Monoclinic RbBe4As2P from first principles

RbBe4As2P was modelled from RbZn4P3 (R-3m; itself a constructed crystal) by replacing Zn by Be, then replacing 66.7% of the P by As in an ordered pattern.

Method
The geometry is from HSE06 (VASP, 450 eV cutoff) under symmetry constraints. Single-point runs followed with PBEsol+SOC (GPAW). Values from r2SCAN (VASP) follow a separate relaxation.

Computing times, on virtual CPUs of a shared Intel Xeon server
Method | k-points | One run
HSE06 (VASP) | 5×5×2 | not given
r2SCAN (VASP) | 12×12×4 | not given
PBEsol+SOC (GPAW) | 12×12×4 | 2.6 min on 4 CPUs
SCAN (GPAW) | 12×12×4 | 2.9 min on 6 CPUs
TM (VASP) | 12×12×4 | not given
PBE0 (VASP) | 7×7×2 | not given
One run is the wall time to compute the 8-atom cell from scratch, at fixed geometry with those k-points, plus any analysis of its bands, orbitals and charges, which differs between methods. Semilocal runs correct the energies, forces and stresses of HSE06 (VASP) for a coarse k-mesh, and a single run's time leaves them out.

To within 0.02 Å, the relaxed crystal has the higher symmetry R-3m. In a test of crystals so near a higher symmetry, about one in twenty had stopped over 1 meV per atom short of its minimum. The formation energy's elemental references include orthorhombic P. The HSE06 k-mesh is coarse, which can put its gap about 0.05 eV off.

Properties
Property | Method and value
Band gap (eV) | HSE06 gives 0.65, r2SCAN gives 0.36, PBEsol+SOC gives 0.00
Formation energy (eV/atom) | HSE06 gives −0.298, r2SCAN gives −0.316
Volume per atom (Å³) | HSE06 gives 17.17, r2SCAN gives 17.32
Harmonic-mean electron mass (m_e) | r2SCAN gives 0.353

In HSE06 the valence edge is mainly As p and Be p. PBE0 typically makes a semiconductor's gap 0.5 eV too wide. The hybrid PBE0 in the program VASP disagrees on the band gap, giving 1.29 eV.

Stability
At 0 K, the machine-learned potential SevenNet-0 finds no imaginary vibration in a supercell of 32 atoms.

Structure
The crystal is monoclinic (C2/m). Its primitive cell in extended XYZ format, in Å:
8
Lattice="1.8757 3.2485 0.0001 3.7512 0.0002 0.0001 -1.8762 -1.0832 -11.2749" pbc="T T T"
P 1.875 1.083 -5.637
As 3.751 2.166 -2.598
As 0 0 -8.676
Be 3.751 2.166 -4.752
Be 0 0 -6.523
Be 1.875 1.083 -8.082
Be 1.875 1.083 -3.192
Rb 0 0 0